Relaxed structures: P3121 Te(10-10) on Pm-3m KHgF3(100)

3 cells of Te(10-10) on 4 of KHgF3(100), with [1-210] along [010]; the film is strained by +1.1% and +1.0% in the plane and −1.3% along its normal. The learned potential PET-MAD placed the film on the substrate, for up to three pairs of terminations. DFT then relaxed up to 6 Å on each side of the interface, with the rest of the substrate held and the rest of the film rigid, and the same atoms of each slab alone.

The interface (F60Hg20K20Te54), relaxed in r2SCAN+rVV10:
154
Lattice="4.5102 0 0 0 18.041 0 0 0 56" pbc="T T F"
F 2.127 2.967 6.656
F 2.127 7.477 6.656
F 2.127 11.988 6.656
F 2.127 16.498 6.656
K 4.392 4.198 7.017
K 4.392 8.709 7.017
K 4.392 13.219 7.017
K 4.392 17.729 7.017
F 4.323 1.912 8.412
F 4.323 6.422 8.412
F 4.323 10.933 8.412
F 4.323 15.443 8.412
Hg 2.063 2.162 8.73
Hg 2.063 6.672 8.73
Hg 2.063 11.182 8.73
Hg 2.063 15.693 8.73
F 1.755 4.448 9.258
F 1.755 8.958 9.258
F 1.755 13.469 9.258
F 1.755 17.979 9.258
F 2.729 2.24 10.902
F 2.729 6.75 10.902
F 2.729 11.26 10.902
F 2.729 15.771 10.902
K 4.227 0.005 11.061
K 4.227 4.516 11.061
K 4.227 9.026 11.061
K 4.227 13.536 11.061
F 2.255 0 13.129
F 0 2.255 13.129
Hg 2.255 2.255 13.129
F 2.255 4.51 13.129
F 0 6.765 13.129
Hg 2.255 6.765 13.129
F 2.255 9.021 13.129
F 0 11.276 13.129
Hg 2.255 11.276 13.129
F 2.255 13.531 13.129
F 0 15.786 13.129
Hg 2.255 15.786 13.129
K 0 0 15.384
F 2.255 2.255 15.384
K 0 4.51 15.384
F 2.255 6.765 15.384
K 0 9.021 15.384
F 2.255 11.276 15.384
K 0 13.531 15.384
F 2.255 15.786 15.384
F 2.255 0 17.639
F 0 2.255 17.639
Hg 2.255 2.255 17.639
F 2.255 4.51 17.639
F 0 6.765 17.639
Hg 2.255 6.765 17.639
F 2.255 9.021 17.639
F 0 11.276 17.639
Hg 2.255 11.276 17.639
F 2.255 13.531 17.639
F 0 15.786 17.639
Hg 2.255 15.786 17.639
K 0 0 19.894
F 2.255 2.255 19.894
K 0 4.51 19.894
F 2.255 6.765 19.894
K 0 9.021 19.894
F 2.255 11.276 19.894
K 0 13.531 19.894
F 2.255 15.786 19.894
F 2.255 0 22.15
F 0 2.255 22.15
Hg 2.255 2.255 22.15
F 2.255 4.51 22.15
F 0 6.765 22.15
Hg 2.255 6.765 22.15
F 2.255 9.021 22.15
F 0 11.276 22.15
Hg 2.255 11.276 22.15
F 2.255 13.531 22.15
F 0 15.786 22.15
Hg 2.255 15.786 22.15
K 0.142 13.539 23.792
K 4.452 4.368 23.983
K 4.492 9.041 24.1
K 0.153 0.175 24.175
F 2.508 1.698 24.357
F 1.858 10.882 24.372
F 1.764 16.122 24.385
F 2.321 7.365 24.471
F 2.45 13.469 24.893
F 2.183 4.593 25.078
F 0.327 2.308 25.796
F 4.156 10.858 26.075
Hg 2.383 2.654 26.401
Hg 2.136 6.436 26.449
Hg 1.869 11.892 26.362
F 0.315 14.045 26.427
Hg 2.239 15.201 26.35
F 4.391 5.424 26.561
F 0.645 8.365 26.656
F 4.379 17.487 26.69
Te 3.955 9.567 27.923
Te 4.026 3.715 28.241
Te 3.893 16.062 28.159
Te 1.968 11.645 29.017
Te 2.221 5.823 29.134
Te 2.044 17.952 29.236
Te 3.547 13.797 30.057
Te 4.063 7.793 30.162
Te 3.821 1.746 30.343
Te 1.524 9.624 32.044
Te 1.549 15.589 31.971
Te 1.527 3.625 32.074
Te 4.272 5.598 33.053
Te 4.272 11.612 33.053
Te 4.272 17.625 33.053
Te 1.533 1.582 34.056
Te 1.533 7.595 34.056
Te 1.533 13.609 34.056
Te 3.783 3.594 35.846
Te 3.783 9.608 35.846
Te 3.783 15.622 35.846
Te 2.017 5.598 36.872
Te 2.017 11.612 36.872
Te 2.017 17.625 36.872
Te 3.788 1.582 37.875
Te 3.788 7.595 37.875
Te 3.788 13.609 37.875
Te 1.527 3.594 39.665
Te 1.527 9.608 39.665
Te 1.527 15.622 39.665
Te 4.272 5.598 40.691
Te 4.272 11.612 40.691
Te 4.272 17.625 40.691
Te 1.533 1.582 41.695
Te 1.533 7.595 41.695
Te 1.533 13.609 41.695
Te 3.783 3.594 43.484
Te 3.783 9.608 43.484
Te 3.783 15.622 43.484
Te 2.017 5.598 44.511
Te 2.017 11.612 44.511
Te 2.017 17.625 44.511
Te 3.777 1.587 45.494
Te 3.777 7.601 45.494
Te 3.777 13.615 45.494
Te 1.521 3.632 47.35
Te 1.521 9.646 47.35
Te 1.521 15.66 47.35
Te 4.294 5.619 48.459
Te 4.294 11.633 48.459
Te 4.294 17.646 48.459
Te 1.449 1.634 49.351
Te 1.449 7.647 49.351
Te 1.449 13.661 49.351

The strained slab of P3121 Te(10-10) alone (Te54), relaxed in r2SCAN+rVV10:
54
Lattice="4.5102 0 0 0 18.041 0 0 0 34.56" pbc="T T F"
Te 3.743 3.545 6.736
Te 3.743 9.558 6.736
Te 3.742 15.572 6.737
Te 2.057 5.567 7.666
Te 2.057 11.579 7.666
Te 2.057 17.595 7.665
Te 3.811 1.554 8.716
Te 3.811 7.567 8.715
Te 3.81 13.58 8.715
Te 1.555 3.583 10.545
Te 1.555 9.597 10.545
Te 1.555 15.61 10.544
Te 4.307 5.583 11.555
Te 4.307 11.597 11.555
Te 4.307 17.611 11.555
Te 1.568 1.567 12.559
Te 1.568 7.581 12.559
Te 1.568 13.594 12.559
Te 3.818 3.58 14.348
Te 3.818 9.594 14.348
Te 3.818 15.607 14.348
Te 2.052 5.583 15.375
Te 2.052 11.597 15.375
Te 2.052 17.611 15.375
Te 3.823 1.567 16.378
Te 3.823 7.581 16.378
Te 3.823 13.594 16.378
Te 1.562 3.58 18.168
Te 1.562 9.594 18.168
Te 1.562 15.607 18.168
Te 4.307 5.583 19.194
Te 4.307 11.597 19.194
Te 4.307 17.611 19.194
Te 1.568 1.567 20.197
Te 1.568 7.581 20.197
Te 1.568 13.594 20.197
Te 3.818 3.58 21.987
Te 3.818 9.594 21.987
Te 3.818 15.607 21.987
Te 2.052 5.583 23.013
Te 2.052 11.597 23.013
Te 2.052 17.611 23.013
Te 3.812 1.573 23.997
Te 3.812 7.587 23.997
Te 3.812 13.6 23.997
Te 1.556 3.618 25.852
Te 1.556 9.631 25.852
Te 1.556 15.645 25.852
Te 4.329 5.604 26.961
Te 4.329 11.618 26.961
Te 4.329 17.632 26.961
Te 1.484 1.619 27.853
Te 1.484 7.633 27.853
Te 1.484 13.646 27.853

The interface (F60Hg20K20Te54), relaxed in r2SCAN+rVV10:
154
Lattice="4.5102 0 0 0 18.041 0 0 0 57.6" pbc="T T F"
Hg 2.244 2.246 7.111
Hg 2.244 6.756 7.111
Hg 2.244 11.267 7.111
Hg 2.244 15.777 7.111
F 4.499 2.241 7.242
F 2.241 4.5 7.218
F 4.499 6.752 7.242
F 2.241 9.01 7.218
F 4.499 11.262 7.242
F 2.241 13.52 7.218
F 4.499 15.772 7.242
F 2.241 18.03 7.218
K 4.504 4.496 9.264
K 4.504 9.007 9.264
K 4.504 13.517 9.264
K 4.504 18.027 9.264
F 2.253 2.251 9.39
F 2.253 6.761 9.39
F 2.253 11.271 9.39
F 2.253 15.781 9.39
F 2.255 0 11.634
F 0 2.255 11.634
Hg 2.255 2.255 11.634
F 2.255 4.51 11.634
F 0 6.765 11.634
Hg 2.255 6.765 11.634
F 2.255 9.021 11.634
F 0 11.276 11.634
Hg 2.255 11.276 11.634
F 2.255 13.531 11.634
F 0 15.786 11.634
Hg 2.255 15.786 11.634
K 0 0 13.889
F 2.255 2.255 13.889
K 0 4.51 13.889
F 2.255 6.765 13.889
K 0 9.021 13.889
F 2.255 11.276 13.889
K 0 13.531 13.889
F 2.255 15.786 13.889
F 2.255 0 16.144
F 0 2.255 16.144
Hg 2.255 2.255 16.144
F 2.255 4.51 16.144
F 0 6.765 16.144
Hg 2.255 6.765 16.144
F 2.255 9.021 16.144
F 0 11.276 16.144
Hg 2.255 11.276 16.144
F 2.255 13.531 16.144
F 0 15.786 16.144
Hg 2.255 15.786 16.144
K 0 0 18.399
F 2.255 2.255 18.399
K 0 4.51 18.399
F 2.255 6.765 18.399
K 0 9.021 18.399
F 2.255 11.276 18.399
K 0 13.531 18.399
F 2.255 15.786 18.399
F 2.255 0 20.655
F 0 2.255 20.655
Hg 2.255 2.255 20.655
F 2.255 4.51 20.655
F 0 6.765 20.655
Hg 2.255 6.765 20.655
F 2.255 9.021 20.655
F 0 11.276 20.655
Hg 2.255 11.276 20.655
F 2.255 13.531 20.655
F 0 15.786 20.655
Hg 2.255 15.786 20.655
K 4.477 0.065 22.605
K 0.038 4.598 22.656
K 0.102 8.955 22.669
K 4.472 13.321 22.669
F 2.214 16.489 22.83
F 2.196 1.749 22.9
F 2.36 7.303 22.851
F 2.261 10.746 22.853
F 2.215 13.532 24.231
F 2.33 4.43 24.269
F 0.122 6.442 24.525
F 4.495 11.493 24.654
Hg 2.178 15.797 24.9
F 4.434 15.778 24.91
Hg 2.31 6.697 25.008
Hg 2.203 11.278 25.01
Hg 2.222 2.232 25.106
F 4.478 1.942 25.285
F 1.849 8.995 25.465
F 2.214 18.019 25.74
K 4.358 13.567 26.463
K 4.472 4.498 26.575
K 4.146 9.184 26.78
K 4.467 17.666 26.881
F 3.204 6.708 26.978
F 2.133 15.127 27
F 2.216 3.318 27.079
F 2.827 11.504 27.079
Te 1.987 1.662 29.255
Te 1.885 7.675 29.368
Te 1.951 13.634 29.362
Te 0.272 3.671 30.254
Te 0.28 15.701 30.273
Te 0.252 9.699 30.397
Te 2.038 5.636 31.31
Te 2.028 17.734 31.264
Te 2.016 11.716 31.391
Te 4.299 1.636 33.165
Te 4.286 7.651 33.169
Te 4.3 13.676 33.171
Te 2.536 3.638 34.176
Te 2.536 9.651 34.176
Te 2.536 15.665 34.176
Te 4.308 5.635 35.179
Te 4.308 11.649 35.179
Te 4.308 17.662 35.179
Te 2.046 1.634 36.969
Te 2.046 7.648 36.969
Te 2.046 13.661 36.969
Te 0.281 3.638 37.995
Te 0.281 9.651 37.995
Te 0.281 15.665 37.995
Te 2.052 5.635 38.999
Te 2.052 11.649 38.999
Te 2.052 17.662 38.999
Te 4.302 1.634 40.788
Te 4.302 7.648 40.788
Te 4.302 13.661 40.788
Te 2.536 3.638 41.815
Te 2.536 9.651 41.815
Te 2.536 15.665 41.815
Te 4.308 5.635 42.818
Te 4.308 11.649 42.818
Te 4.308 17.662 42.818
Te 2.046 1.634 44.608
Te 2.046 7.648 44.608
Te 2.046 13.661 44.608
Te 0.281 3.638 45.634
Te 0.281 9.651 45.634
Te 0.281 15.665 45.634
Te 2.041 5.641 46.617
Te 2.041 11.655 46.617
Te 2.041 17.668 46.617
Te 4.295 1.672 48.473
Te 4.295 7.686 48.473
Te 4.295 13.699 48.473
Te 2.558 3.659 49.582
Te 2.558 9.672 49.582
Te 2.558 15.686 49.582
Te 4.223 5.687 50.474
Te 4.223 11.701 50.474
Te 4.223 17.714 50.474
